Relaxed point defects in Ca5Ge3O11 (P-1)

Each is one defect in a periodic cell, named by the atoms that it adds and removes. Nearby atoms may have rearranged, and its site needn't be the most stable one. Unless it was free, the lattice is the bulk crystal's, which may come from another functional.

N in place of one O atom (Ca30Ge18NO65, charge +1), loosely relaxed in r2SCAN:
114
Lattice="8.4676 6.8162 -0.0013 -5.9065 0.6743 10.9418 6.5049 -6.1429 10.9605" pbc="T T T"
Ge 2.014 1.463 0.509
O 3.617 2.221 1.123
O 7.37 5.809 1.302
Ge 3.798 3.261 2.61
Ca 0.203 0.368 2.666
Ca 7.535 3.892 2.684
O 5.274 4.023 3.216
O 4.564 1.255 3.94
O 7.361 5.918 4.064
O 1.996 -0.131 4.214
N 3.539 2.276 4.181
O 0.639 2.323 4.291
O 7.663 2.25 4.318
Ge 2.037 1.467 4.971
Ca 3.683 4.806 5.211
Ca 5.715 2.477 5.42
Ca 2.223 -1.942 5.466
Ge 7.371 5.882 5.804
Ge 5.946 -0.898 5.899
O 5.911 4.885 6.205
O 4.52 -1.933 6.327
O 0.31 -1.64 6.614
O -1.217 0.637 6.601
O 5.738 0.647 6.727
O 2.053 1.447 6.728
O 9.049 1.522 6.839
O 4.128 3.327 7.195
O 11.158 3.374 7.354
Ge 5.357 4.39 7.923
Ge 3.943 -2.391 8.052
Ca 1.972 3.534 8.124
Ca 0.718 0.243 8.226
Ca -2.793 1.081 8.199
Ca 7.697 0.295 8.256
Ca 8.916 3.57 8.273
Ca 4.153 1.185 8.358
Ca 11.138 1.22 8.395
O -0.287 3.395 8.483
O 6.645 3.422 8.586
O 4.665 5.84 8.625
O 5.238 -3.368 8.694
O 3.253 -0.929 8.708
O 9.043 1.601 9.641
O 1.908 1.681 9.6
O 2.021 5.214 9.724
O 0.528 -1.501 9.83
O 7.586 -1.536 9.848
O 5.864 0.624 9.751
O -1.146 0.689 9.77
O 12.955 0.697 9.759
O 4.134 3.054 10.434
O 2.697 -3.646 10.455
Ca -0.29 2.7 10.683
Ge 6.253 -0.781 10.758
Ge -0.776 -0.742 10.781
Ca 4.959 -4.083 10.928
Ca 6.456 2.677 10.877
Ca 2.639 -1.339 10.972
Ca 9.561 -1.004 10.973
Ca 4.11 5.376 10.96
O 11.746 -1.795 11.094
Ge 2.786 2.133 11.1
Ge 9.82 2.247 11.124
O 6.379 5.024 11.309
O 4.948 -1.78 11.417
O 3.186 0.689 12.051
O 10.284 0.838 12.101
O 1.502 2.846 12.126
O 8.514 2.925 12.097
O 7.109 -3.91 12.186
O -3.856 0.537 12.161
O 6.994 -0.159 12.253
O -0.108 -0.137 12.339
O 5.822 2.338 13.145
O 4.376 -4.489 13.2
O 2.341 -2.102 13.193
O 3.841 4.681 13.187
O 9.17 -1.563 13.392
Ca 11.915 0.208 13.549
Ca 4.952 0.25 13.497
Ca 0.1 -2.217 13.642
Ca 6.958 -2.143 13.625
Ca -2.12 0.155 13.629
Ca 8.408 1.033 13.617
Ca 1.454 1.005 13.672
Ge 3.635 -3.053 13.862
Ge 5.15 3.767 13.858
O -2.084 -1.984 14.577
O 4.831 -1.955 14.573
O 6.938 -0.046 15.031
O 0.313 -0.357 15.126
O 3.403 0.726 15.175
O 10.368 0.68 15.245
O 8.702 2.895 15.273
O 3.067 -3.545 15.58
O 4.608 3.289 15.589
Ge 3.193 2.254 16.04
Ge 1.67 -4.59 16.062
Ca 3.213 -1.209 16.285
Ca 5.321 -3.516 16.503
Ca 6.853 3.263 16.49
Ge 6.922 -0.164 16.762
O 5.496 -1.177 17.198
O 8.374 -0.914 17.466
O 1.475 -0.86 17.666
O 6.805 1.346 17.675
O 1.598 -4.632 17.816
O 3.72 -2.754 18.23
Ge 4.955 -1.67 18.899
Ca 8.745 0.828 19.117
Ca 1.571 -2.527 19.203
O 4.307 -0.235 19.637
O 2.429 -4.032 20.679
Ge 7.25 -0.133 21.643

N in place of one O atom (Ca30Ge18NO65, charge +3, atomic moments summing to 1.4 μB), loosely relaxed in r2SCAN:
114
Lattice="8.4676 6.8162 -0.0013 -5.9065 0.6743 10.9418 6.5049 -6.1429 10.9605" pbc="T T T"
Ge 1.772 1.425 0.166
O 5.321 4.432 0.526
O 7.537 5.82 1.393
O 4.749 1.701 2.262
Ca 0.399 0.389 2.69
Ca 7.577 3.907 2.762
Ge 4.1 3.178 2.918
O 5.365 4.171 3.675
O 7.45 6.075 4.168
O 2.31 0.086 4.269
O 0.622 2.27 4.321
O 7.632 2.254 4.388
O 3.468 2.726 4.625
Ge 2.095 1.643 5.083
Ca 2.276 -1.855 5.429
Ca 3.794 5.022 5.425
Ca 5.734 2.595 5.557
Ge 5.882 -0.918 5.887
Ge 7.418 5.946 5.913
O 4.492 -1.969 6.318
O 6.03 4.891 6.361
O 0.399 -1.544 6.693
O 5.698 0.64 6.702
O -1.225 0.676 6.749
O 2.08 1.573 6.828
O 8.952 1.522 6.917
O 11.126 3.307 7.305
O 4.245 3.355 7.364
Ge 3.882 -2.45 8.033
Ge 5.468 4.419 8.092
Ca 7.567 0.177 8.205
Ca 0.766 0.354 8.201
Ca 8.996 3.531 8.183
Ca 4.145 1.19 8.326
Ca 2.027 3.56 8.258
Ca -2.755 1.146 8.463
O 5.185 -3.457 8.591
O 3.165 -0.946 8.568
Ca 11.147 1.118 8.56
O -0.235 3.267 8.658
O 6.793 3.486 8.746
O 4.784 5.868 8.769
O 2.168 1.455 9.729
O 7.494 -1.604 9.783
O -0.917 0.408 9.769
O 5.813 0.602 9.804
O 8.828 1.453 9.791
O 2.045 5.201 9.819
O 12.885 0.623 9.889
O 2.657 -3.755 10.183
O 0.71 -1.917 10.283
O -2.733 2.948 10.428
O 4.208 3.162 10.494
N 9.409 0.85 10.739
Ca 5.032 -4.132 10.83
Ca 2.894 -0.779 10.824
Ge 6.239 -0.832 10.777
Ge 0.815 5.984 10.822
Ca 9.564 -1.607 10.906
Ge -0.699 -0.884 10.934
Ca -0.465 2.637 10.931
Ca 6.428 2.646 10.935
Ca 4.117 5.465 11.03
Ge 2.88 2.251 11.186
Ge 1.442 -3.288 11.313
O 4.853 -1.804 11.269
O 6.427 4.972 11.507
O 7.064 -3.9 12.133
O -3.731 0.677 12.087
O 1.542 2.957 12.099
O 8.572 2.908 12.217
O 6.942 -0.276 12.319
O 3.304 0.891 12.272
O 0.04 -0.221 12.398
O 2.264 -2.318 12.71
O 4.16 -4.56 13.024
O 9.359 -1.93 13.221
O 3.868 4.668 13.232
O 5.977 2.346 13.28
Ca 12.041 0.117 13.592
Ca -2.039 0.267 13.563
Ca 8.215 1.117 13.639
Ge 3.58 -3.077 13.695
Ca 7.1 -2.192 13.679
Ca 4.995 0.284 13.665
Ca 1.374 1.173 13.686
Ca -0.002 -2.145 13.846
Ge 5.179 3.766 13.913
O 4.743 -1.967 14.4
O -2.13 -1.92 14.637
O 10.303 0.739 15.008
O 0.106 -0.161 15.094
O 6.983 -0.14 15.12
O 3.36 0.69 15.289
O 8.581 2.893 15.293
O 2.904 -3.416 15.397
O 4.571 3.269 15.619
Ge 1.612 -4.587 15.952
Ge 3.162 2.242 16.109
Ca 5.213 -3.643 16.426
Ca 3.316 -1.232 16.41
Ca 6.76 3.161 16.604
Ge 6.951 -0.261 16.865
O 5.593 -1.397 17.235
O 1.427 -0.926 17.586
O 8.422 -0.923 17.593
O 1.64 -4.749 17.686
O 6.711 1.242 17.758
O 3.738 -2.859 18.24
Ge 5.019 -1.848 18.959
Ca 1.528 -2.646 19.148
Ca 8.758 0.895 19.246
O 4.377 -0.382 19.647
O 1.553 -4.53 20.561

N in place of one O atom (Ca30Ge18NO65, charge +2, atomic moments summing to 0.7 μB), loosely relaxed in r2SCAN:
114
Lattice="8.4676 6.8162 -0.0013 -5.9065 0.6743 10.9418 6.5049 -6.1429 10.9605" pbc="T T T"
Ge 1.765 1.523 0.204
O 5.333 4.423 0.528
O 7.502 5.855 1.408
O 4.807 1.62 2.227
Ca 0.223 0.508 2.661
Ca 7.451 3.922 2.695
Ge 4.153 3.082 2.904
O 5.365 4.13 3.651
O 2.231 -0.045 4.037
O 7.482 5.967 4.089
O 7.637 2.229 4.29
O 0.697 2.27 4.422
O 3.575 2.53 4.612
Ge 2.174 1.471 4.923
Ca 3.66 4.902 5.34
Ca 2.225 -1.817 5.464
Ca 5.79 2.565 5.573
Ge 7.337 5.898 5.817
Ge 5.893 -0.87 5.91
O 5.907 4.906 6.262
O 4.461 -1.888 6.356
N 2.183 0.742 6.647
O 8.726 5.111 6.586
O -1.264 0.612 6.707
O 5.755 0.663 6.776
O 9.031 1.475 6.812
O 4.136 3.346 7.242
O 11.1 3.438 7.368
O 2.059 1.582 7.709
Ge 5.375 4.392 7.97
Ge 3.902 -2.362 8.099
Ca 0.506 0.008 8.228
Ca 8.894 3.486 8.203
Ca 7.743 0.223 8.317
Ca -2.868 1.154 8.374
Ca 2.11 3.788 8.408
Ca 4.329 1.213 8.524
Ca 11.083 1.204 8.46
O 5.173 -3.439 8.624
O 6.628 3.339 8.575
O -0.173 3.511 8.728
O 4.752 5.838 8.701
O 3.356 -0.909 8.889
O 8.978 1.684 9.674
O 0.498 -1.641 9.805
O 7.476 -1.592 9.81
O -1.081 0.623 9.836
O 5.98 0.684 9.927
O 12.768 0.721 9.918
O 2.067 5.436 9.854
O 3.826 2.991 10.094
O 2.693 -3.636 10.559
Ge -0.752 -0.853 10.796
Ge 6.277 -0.807 10.847
Ca 4.954 -4.042 10.931
Ca 6.676 2.698 10.854
Ca -0.592 2.75 10.902
Ca 4.121 5.633 10.908
Ca 2.598 -1.349 11.087
Ca 9.518 -1.295 11.083
Ge 9.831 2.204 11.173
O 6.33 5.008 11.332
O 4.89 -1.689 11.506
Ge 3.128 2.553 11.625
O 1.446 2.9 11.992
O 7.01 -3.853 12.147
O -3.786 0.724 12.091
O 10.163 0.749 12.126
O 3.276 0.878 12.137
O 8.585 2.988 12.166
O 0.061 -0.345 12.3
O 7.133 -0.343 12.341
O 3.812 3.918 12.77
O 4.319 -4.503 13.22
O 5.998 2.163 13.18
O 2.415 -1.981 13.348
O 9.354 -2.045 13.341
Ca 4.964 0.077 13.521
Ca -2.019 0.203 13.454
Ca 11.856 0.197 13.538
Ca 1.324 1.069 13.611
Ca 7.121 -2.197 13.737
Ca 8.324 1.118 13.661
Ca 0.159 -2.196 13.752
Ge 5.232 3.572 13.832
Ge 3.666 -3.052 13.93
O -2.21 -1.956 14.435
O 4.93 -2.036 14.658
O 0.001 -0.12 15.104
O 7.047 -0.149 15.141
O 3.389 0.688 15.161
O 10.313 0.721 15.212
O 8.653 2.952 15.356
O 4.554 3.308 15.532
O 3.063 -3.526 15.636
Ge 3.168 2.216 16.01
Ge 1.649 -4.568 16.078
Ca 3.32 -1.203 16.38
Ca 5.311 -3.543 16.583
Ca 6.806 3.283 16.602
Ge 6.945 -0.181 16.88
O 5.546 -1.233 17.33
O 1.435 -0.911 17.572
O 8.403 -0.82 17.659
O 6.707 1.364 17.715
O 1.606 -4.629 17.819
O 3.778 -2.795 18.354
Ge 4.994 -1.7 19.058
Ca 1.539 -2.575 19.202
Ca 8.644 1.08 19.262
O 4.286 -0.25 19.724
O 1.612 -4.514 20.589
O 3.704 -2.968 21.525
Ge 7.254 -0.057 21.798

N in place of one O atom (Ca30Ge18NO65, atomic moments summing to 0.7 μB), loosely relaxed in r2SCAN:
114
Lattice="8.4676 6.8162 -0.0013 -5.9065 0.6743 10.9418 6.5049 -6.1429 10.9605" pbc="T T T"
Ge 1.778 1.484 0.175
O 5.333 4.376 0.428
O 7.487 5.845 1.332
O 4.796 1.617 2.2
Ca 0.311 0.412 2.664
Ca 7.534 3.929 2.71
Ge 4.135 3.063 2.934
O 5.351 4.163 3.636
O 7.455 6.022 4.131
O 2.239 -0.045 4.224
O 0.676 2.245 4.327
O 7.664 2.241 4.309
N 3.685 2.326 4.624
Ge 2.096 1.499 5.094
Ca 2.198 -1.949 5.386
Ca 3.774 4.955 5.363
Ca 5.894 2.579 5.656
Ge 5.881 -0.877 5.884
Ge 7.385 5.957 5.87
O 4.454 -1.906 6.319
O 5.964 4.929 6.32
O 0.349 -1.58 6.626
O -1.274 0.669 6.735
O 5.72 0.642 6.771
O 1.979 1.476 6.836
O 8.987 1.488 6.812
O 4.143 3.374 7.289
O 11.112 3.365 7.325
Ge 3.884 -2.395 8.04
Ge 5.38 4.424 8.03
Ca 1.957 3.556 8.214
Ca 8.924 3.561 8.244
Ca 0.707 0.254 8.3
Ca 7.688 0.251 8.292
Ca -2.823 1.189 8.413
Ca 4.132 1.179 8.411
Ca 11.1 1.185 8.423
O 5.17 -3.416 8.62
O -0.286 3.406 8.613
O 6.662 3.382 8.584
O 3.233 -0.942 8.739
O 4.74 5.877 8.734
O 2.032 1.64 9.599
O 8.988 1.643 9.605
O 0.52 -1.579 9.8
O 7.492 -1.576 9.795
O -1.101 0.638 9.824
O 5.863 0.637 9.825
O 12.832 0.643 9.822
O 2.038 5.243 9.765
O 2.67 -3.697 10.504
O 4.178 3.122 10.497
Ge -0.746 -0.815 10.786
Ge 6.227 -0.816 10.783
Ca 4.965 -4.117 10.888
Ca -0.49 2.707 10.868
Ca 6.464 2.696 10.872
Ca 2.588 -1.352 11.017
Ca 9.548 -1.358 11.034
Ca 4.089 5.465 11.016
Ge 2.829 2.163 11.113
Ge 9.786 2.164 11.122
O 4.875 -1.775 11.391
O 6.372 5.031 11.376
O 7.021 -3.894 12.121
O -3.762 0.711 12.083
O 3.184 0.711 12.077
O 10.145 0.709 12.079
O 1.564 2.926 12.097
O 8.523 2.922 12.111
O 0.044 -0.296 12.304
O 7.024 -0.298 12.298
O 5.821 2.283 13.149
O 4.31 -4.527 13.161
O 2.378 -2.058 13.28
O 9.346 -2.051 13.316
O 3.881 4.747 13.278
Ca -2.044 0.172 13.51
Ca 4.919 0.162 13.483
Ca 11.881 0.168 13.477
Ca 1.361 1.094 13.603
Ca 8.328 1.09 13.611
Ca 0.129 -2.212 13.667
Ca 7.093 -2.215 13.674
Ge 3.666 -3.074 13.865
Ge 5.176 3.736 13.853
O -2.057 -2.025 14.574
O 4.903 -2.02 14.58
O 0.045 -0.123 15.085
O 7.001 -0.12 15.076
O 3.371 0.67 15.167
O 10.334 0.701 15.165
O 8.696 2.924 15.281
O 3.094 -3.557 15.587
O 4.614 3.236 15.577
Ge 1.675 -4.587 16.031
Ge 3.191 2.207 16.013
Ca 3.274 -1.245 16.323
Ca 5.339 -3.556 16.539
Ca 6.848 3.258 16.528
Ge 6.937 -0.195 16.816
O 5.523 -1.234 17.267
O 8.392 -0.903 17.542
O 1.417 -0.921 17.561
O 6.752 1.334 17.684
O 1.598 -4.666 17.771
O 3.702 -2.769 18.271
Ge 4.938 -1.713 18.986
Ca 1.515 -2.584 19.188
Ca 8.744 0.932 19.234
O 4.289 -0.26 19.686
O 1.578 -4.507 20.562
O 3.722 -3.024 21.457
Ge 7.284 -0.139 21.718

N in place of one O atom (Ca60Ge36NO131, charge -1), relaxed in r2SCAN:
228
Lattice="-3.9438 13.6335 -0.02 -7.4144 -6.1422 10.9489 9.5208 7.4902 10.9463" pbc="T T T"
O 0.517 2.244 1.161
O -2.213 1.609 2.194
O -0.688 8.429 2.195
O -2.625 10.886 2.305
Ca -1.569 6.293 2.532
Ca 0.342 0.408 2.697
Ca 0.653 3.907 2.744
Ca -4.866 10.74 2.7
Ge -2.83 3.067 2.908
Ge -1.33 9.885 2.896
O -1.592 4.118 3.622
O -0.095 10.94 3.614
O -1.032 -0.819 4.119
O 0.504 6.021 4.129
O -3.134 6.818 4.207
O -1.698 13.611 4.203
O 0.638 2.192 4.325
O -4.768 9.05 4.314
O -3.41 2.578 4.628
O -1.908 9.397 4.617
N -0.359 16.229 4.665
Ge -1.776 15.205 5.042
Ge -3.318 8.354 5.061
Ca -3.229 4.894 5.359
Ca 3.737 4.879 5.376
Ca -1.736 11.731 5.36
Ca -1.149 2.579 5.582
Ca -6.618 9.403 5.561
Ca 0.333 9.412 5.559
Ge -1.094 -0.871 5.86
Ge -6.532 5.95 5.856
Ge 0.429 5.958 5.87
Ge 1.945 12.767 5.866
O -2.512 -1.912 6.297
O -0.991 4.919 6.311
O 0.525 11.728 6.303
O -5.086 5.248 6.601
O 1.872 5.267 6.628
O -3.603 12.046 6.593
O 3.39 12.05 6.604
O -1.299 0.652 6.727
O -6.72 7.482 6.715
O 0.238 7.495 6.721
O 1.786 14.288 6.746
O -4.916 1.482 6.81
O -3.397 8.289 6.802
O 3.564 8.293 6.814
O -1.962 15.086 6.8
O -4.321 -3.447 7.305
O -2.812 3.382 7.313
O -1.293 10.189 7.308
O 4.161 3.374 7.398
Ge -3.08 -2.392 8.019
Ge -1.571 4.433 8.029
Ge -0.051 11.239 8.022
Ge 5.409 4.432 8.064
Ca 1.954 3.541 8.198
Ca -4.996 3.568 8.218
Ca -3.486 10.378 8.208
Ca 3.481 10.374 8.22
Ca -6.228 0.258 8.281
Ca -4.721 7.079 8.275
Ca 2.247 7.068 8.281
Ca -3.224 13.894 8.251
Ca 3.746 13.894 8.271
Ca -2.825 1.192 8.408
Ca -8.267 8.014 8.407
Ca -1.306 8.006 8.403
Ca 5.657 8.006 8.417
Ca 0.182 14.814 8.378
O -7.243 3.399 8.595
O -0.292 3.407 8.614
O -5.737 10.211 8.566
O 1.233 10.215 8.603
O 2.759 17.057 8.632
O -3.729 -0.932 8.708
O -2.212 5.886 8.736
O -0.691 12.69 8.732
O 4.772 5.894 8.763
O -6.445 -5.181 9.609
O 2.037 1.645 9.613
O -4.933 1.656 9.59
O -3.404 8.459 9.581
O 3.543 8.462 9.601
O 5.058 15.268 9.59
O -6.432 -1.572 9.776
O -8.047 0.637 9.812
O -1.082 0.654 9.805
O -4.921 5.245 9.773
O 2.045 5.229 9.779
O -6.533 7.456 9.802
O 0.426 7.45 9.81
O 7.383 7.454 9.822
O -3.398 12.064 9.754
O 3.55 12.059 9.772
O 1.924 14.275 9.806
O -8.244 9.924 10.425
O -2.78 3.126 10.499
O -1.255 9.931 10.489
O 5.69 9.935 10.498
O 0.248 16.755 10.53
Ge -4.661 12.831 10.739
Ge -7.691 -0.818 10.775
Ge -6.185 6.004 10.768
Ge 0.785 5.995 10.768
Ge 2.286 12.82 10.76
Ge 3.8 19.634 10.762
Ca -7.449 2.696 10.868
Ca -0.486 2.699 10.877
Ca -5.948 9.538 10.863
Ca 1.028 9.511 10.867
Ca 7.987 9.511 10.88
Ca 2.528 16.327 10.873
Ca -4.359 -1.362 11.002
Ca -9.814 5.472 11.004
Ca -2.867 5.466 11.013
Ca 4.1 5.461 11.023
Ca -1.354 12.281 11.002
Ca 5.608 12.282 11.006
Ge -5.634 -4.655 11.121
Ge -4.134 2.169 11.109
Ge 2.832 2.16 11.129
Ge -2.611 8.976 11.099
Ge 4.343 8.976 11.118
Ge 5.853 15.789 11.108
O -2.076 -1.758 11.326
O -7.532 5.031 11.359
O -0.571 5.047 11.385
O 6.393 5.045 11.402
O 0.941 11.858 11.379
O 7.886 11.857 11.367
O -3.776 0.712 12.056
O -5.395 2.923 12.104
O 1.567 2.919 12.119
O -9.202 7.527 12.057
O -2.262 7.524 12.065
O 4.699 7.522 12.077
O -3.867 9.75 12.079
O 3.081 9.737 12.108
O -0.752 14.337 12.067
O 6.214 14.336 12.068
O 4.586 16.543 12.097
O -6.904 -0.302 12.295
O -5.381 6.508 12.283
O 1.582 6.514 12.286
O -3.864 13.339 12.26
O 3.087 13.335 12.278
O 4.597 20.152 12.277
O -6.553 9.128 13.084
O 0.372 9.093 13.144
O 1.877 15.908 13.149
O -4.54 -2.061 13.199
O -1.141 2.273 13.151
O -3.067 4.75 13.279
O 3.889 4.761 13.294
O -1.548 11.579 13.272
O 5.402 11.581 13.277
Ca -2.057 0.129 13.463
Ca -7.483 7.049 13.514
Ca -0.533 6.968 13.468
Ca 6.437 6.974 13.486
Ca 0.979 13.785 13.468
Ca -5.579 1.077 13.601
Ca 1.37 1.083 13.611
Ca -4.104 7.929 13.586
Ca 2.883 7.9 13.605
Ca -3.815 11.417 13.646
Ca 4.398 14.713 13.597
Ca -5.325 4.606 13.658
Ca 1.642 4.597 13.666
Ca 3.156 11.418 13.655
Ge -0.27 10.548 13.85
Ge 1.228 17.363 13.845
Ge -1.784 3.724 13.858
Ge -7.257 10.527 13.915
O -5.961 11.646 14.488
O -0.544 4.78 14.571
O 0.971 11.6 14.567
O 2.468 18.414 14.558
O 0.071 -0.122 15.09
O -3.604 0.683 15.15
O -5.391 6.687 15.074
O 1.56 6.685 15.072
O 3.067 13.502 15.062
O -2.074 7.49 15.154
O 4.874 7.495 15.163
O -0.57 14.307 15.152
O -5.222 2.922 15.277
O 1.741 2.915 15.283
O -3.702 9.727 15.259
O 3.248 9.732 15.268
O -2.358 3.244 15.58
O -0.84 10.059 15.57
O 0.656 16.877 15.564
Ge -3.78 2.207 16.02
Ge -2.264 9.024 16.011
Ge 4.695 9.032 16.017
Ge -0.761 15.84 16.01
Ca -2.18 5.568 16.303
Ca 4.771 5.567 16.308
Ca -0.68 12.382 16.296
Ca -0.113 3.253 16.524
Ca -5.585 10.073 16.507
Ca 1.401 10.08 16.52
Ge -0.027 -0.202 16.827
Ge 1.48 6.621 16.813
O 1.571 12.403 17.243
O -1.437 -1.237 17.286
O 0.065 5.581 17.253
O 2.924 5.916 17.559
O -2.52 12.735 17.555
O -0.209 1.335 17.685
O 1.296 8.155 17.668
O -0.84 15.779 17.749
O -2.331 8.96 17.754
O -0.24 10.866 18.249
O -1.745 4.044 18.26
Ge -0.507 5.098 18.975
Ge 0.998 11.92 18.965
Ca 3.025 4.232 19.182
Ca -2.422 11.052 19.171
Ca -2.16 14.563 19.219
Ca -0.256 8.677 19.349
O 0.775 4.071 19.554
O -1.149 6.552 19.678
O 0.357 13.375 19.668
O -2.349 12.734 20.721
O -0.217 10.607 21.435

Al in place of one Ge atom (AlCa30Ge17O66, charge +1), loosely relaxed in r2SCAN:
114
Lattice="8.4676 6.8162 -0.0013 -5.9065 0.6743 10.9418 6.5049 -6.1429 10.9605" pbc="T T T"
O 5.324 4.326 0.255
Ge 1.831 1.499 0.447
O 3.111 2.682 0.972
O 7.384 5.847 1.334
Al 3.958 2.801 2.603
Ca 7.503 3.894 2.641
Ca 0.272 0.292 2.695
O 5.056 4.199 3.345
O 7.387 5.872 4.059
O 2.251 -0.039 4.232
O 0.515 2.154 4.245
O 3.281 2.592 4.303
O 7.568 2.3 4.354
Ge 2 1.537 4.996
Ca 3.597 4.862 5.194
Ca 5.509 2.368 5.309
Ca 2.237 -1.925 5.416
Ge 7.339 5.825 5.8
Ge 5.895 -0.922 5.892
O 5.918 4.761 6.156
O 4.507 -1.989 6.341
O 0.333 -1.62 6.572
O -1.324 0.564 6.623
O 5.662 0.627 6.715
O 1.917 1.546 6.735
O 9.051 1.43 6.801
O 4.123 3.236 7.175
O 11.138 3.349 7.347
Ge 5.358 4.304 7.878
Ge 3.916 -2.426 8.073
Ca 0.67 0.294 8.221
Ca 2.004 3.54 8.216
Ca 8.898 3.55 8.197
Ca 7.699 0.276 8.278
Ca -2.838 1.046 8.271
Ca 11.11 1.173 8.377
Ca 4.212 1.168 8.471
O 6.642 3.342 8.564
O 4.714 5.767 8.596
O 5.211 -3.382 8.739
O 3.293 -0.945 8.74
O -0.254 3.362 8.671
O 2.013 1.594 9.572
O 9.036 1.642 9.601
O 0.483 -1.528 9.704
O 7.609 -1.614 9.795
O -1.177 0.696 9.84
O 12.882 0.682 9.794
O 2.082 5.278 9.764
O 5.961 0.599 9.903
O 4.186 3.058 10.373
O 2.665 -3.596 10.502
Ge -0.76 -0.796 10.74
Ge 6.386 -0.852 10.833
Ca -0.409 2.668 10.939
Ca 6.485 2.722 10.851
Ca 4.145 5.42 10.95
Ca 4.883 -4.088 10.966
Ca 2.545 -1.285 10.985
Ca 9.615 -1.152 11.043
Ge 2.834 2.15 11.062
Ge 9.797 2.24 11.107
O 6.379 5.025 11.33
O 5.02 -1.692 11.593
O 1.59 2.94 12.033
O 3.172 0.722 12.05
O 10.229 0.823 12.079
O 8.509 2.945 12.099
O 6.882 -4.02 12.186
O 0.074 -0.335 12.248
O -3.768 0.627 12.181
O 7.377 -0.454 12.283
O 2.346 -2.002 13.237
O 5.839 2.251 13.167
O 3.836 4.64 13.159
O 4.278 -4.434 13.255
Ca 4.842 0.173 13.433
O -0.822 2.19 13.413
Ca 11.886 0.286 13.528
Ca -1.971 0.16 13.56
Ca 1.301 1.104 13.595
Ca 8.363 1.122 13.634
Ca 6.874 -2.275 13.661
Ca 0.121 -2.208 13.669
O 10.22 -1.517 13.71
Ge 5.142 3.713 13.834
Ge 3.589 -2.991 13.929
O -2.098 -2.033 14.546
O 4.829 -1.928 14.638
O 7.159 -0.265 15.08
O 0.055 -0.193 15.095
O 3.323 0.738 15.119
O 10.378 0.765 15.253
O 8.664 2.927 15.299
O 4.548 3.284 15.559
O 3.013 -3.43 15.653
Ge 3.121 2.257 16.003
Ge 1.646 -4.533 16.089
Ca 3.332 -1.12 16.389
Ca 5.268 -3.587 16.542
Ca 6.787 3.245 16.484
Ge 6.987 -0.228 16.818
O 5.578 -1.269 17.279
O 1.456 -0.873 17.595
O 8.424 -0.876 17.622
O 6.759 1.322 17.631
O 1.569 -4.605 17.834
O 3.757 -2.798 18.339
Ge 5.015 -1.732 18.998
Ca 1.53 -2.569 19.161
Ca 8.759 0.909 19.216
O 4.337 -0.28 19.682
O 2.091 -4.247 20.642
Ge 7.278 -0.131 21.678

Al in place of one Ge atom (AlCa30Ge17O66, atomic moments summing to 0.8 μB), loosely relaxed in r2SCAN:
114
Lattice="8.4676 6.8162 -0.0013 -5.9065 0.6743 10.9418 6.5049 -6.1429 10.9605" pbc="T T T"
Ge 1.742 1.467 0.253
O 5.329 4.397 0.379
O 7.462 5.867 1.346
O 4.971 1.575 2.358
Ca 0.334 0.357 2.699
Ca 7.468 3.925 2.714
Al 4.161 2.991 2.898
O 5.234 4.195 3.569
O 7.481 5.968 4.129
O 2.334 0.021 4.248
O 0.632 2.209 4.297
O 7.629 2.245 4.34
O 3.438 2.665 4.553
Ge 2.109 1.579 5.061
Ca 2.26 -1.886 5.41
Ca 3.782 4.901 5.374
Ca 5.691 2.536 5.451
Ge 5.906 -0.896 5.872
Ge 7.417 5.886 5.865
O 4.516 -1.962 6.333
O 6.023 4.825 6.309
O 0.4 -1.581 6.638
O -1.273 0.62 6.692
O 5.677 0.648 6.7
O 2.022 1.508 6.805
O 9.033 1.475 6.831
O 4.194 3.298 7.295
O 11.159 3.331 7.332
Ge 5.439 4.332 8.022
Ge 3.93 -2.438 8.055
Ca 0.668 0.331 8.272
Ca 7.633 0.321 8.272
Ca -2.85 1.077 8.312
Ca 2.033 3.572 8.267
Ca 8.977 3.568 8.268
Ca 4.119 1.145 8.388
Ca 11.084 1.15 8.373
O 6.728 3.335 8.637
O 5.213 -3.443 8.669
O 3.272 -0.981 8.733
O -0.223 3.366 8.673
O 4.781 5.794 8.703
O 2.058 1.598 9.599
O 9.03 1.571 9.629
O 0.494 -1.506 9.741
O 7.5 -1.546 9.776
O 5.845 0.644 9.831
O -1.17 0.694 9.843
O 12.825 0.676 9.822
O 2.066 5.31 9.769
O 2.624 -3.65 10.51
O 4.175 3.126 10.462
Ge -0.769 -0.786 10.761
Ge 6.232 -0.808 10.78
Ca 4.878 -4.099 10.933
Ca 6.443 2.699 10.898
Ca 2.55 -1.3 11.005
Ca 9.569 -1.203 10.957
Ca -0.478 2.714 10.968
Ca 4.111 5.455 11.003
Ge 2.843 2.162 11.105
Ge 9.783 2.169 11.14
O 4.877 -1.744 11.419
O 6.378 5.031 11.363
O 6.905 -3.979 12.119
O -3.759 0.692 12.12
O 3.179 0.731 12.096
O 10.14 0.741 12.146
O 8.5 2.937 12.092
O 1.585 2.964 12.056
O 0.072 -0.308 12.262
O 7.048 -0.293 12.292
O 9.333 -2.43 12.957
O 4.258 -4.508 13.202
O 5.82 2.289 13.204
O 3.839 4.727 13.241
O 2.358 -2.034 13.258
Ca -1.986 0.227 13.525
Ca 4.891 0.153 13.464
Ca 11.89 0.176 13.531
Ca 7.067 -2.258 13.626
Ca 8.276 1.149 13.623
Ca 1.284 1.153 13.59
Ca 0.117 -2.193 13.654
Ge 3.628 -3.041 13.88
Ge 5.144 3.761 13.861
O -2.081 -1.998 14.566
O 4.887 -2.002 14.584
O 0.07 -0.17 15.076
O 7.125 -0.239 15.079
O 3.412 0.702 15.19
O 10.322 0.702 15.195
O 8.67 2.927 15.276
O 3.046 -3.505 15.608
O 4.571 3.301 15.588
Ge 1.649 -4.577 16.033
Ge 3.175 2.235 16.029
Ca 3.33 -1.194 16.366
Ca 5.304 -3.598 16.49
Ca 6.805 3.243 16.496
Ge 6.998 -0.246 16.82
O 5.597 -1.313 17.266
O 1.457 -0.878 17.576
O 8.438 -0.884 17.621
O 6.743 1.304 17.634
O 1.588 -4.64 17.777
O 3.753 -2.824 18.33
Ge 5.022 -1.767 18.989
Ca 1.539 -2.559 19.175
Ca 8.724 0.978 19.237
O 4.347 -0.304 19.641
O 1.75 -4.471 20.542
Ge 7.287 -0.11 21.72
O 3.705 -2.899 21.828
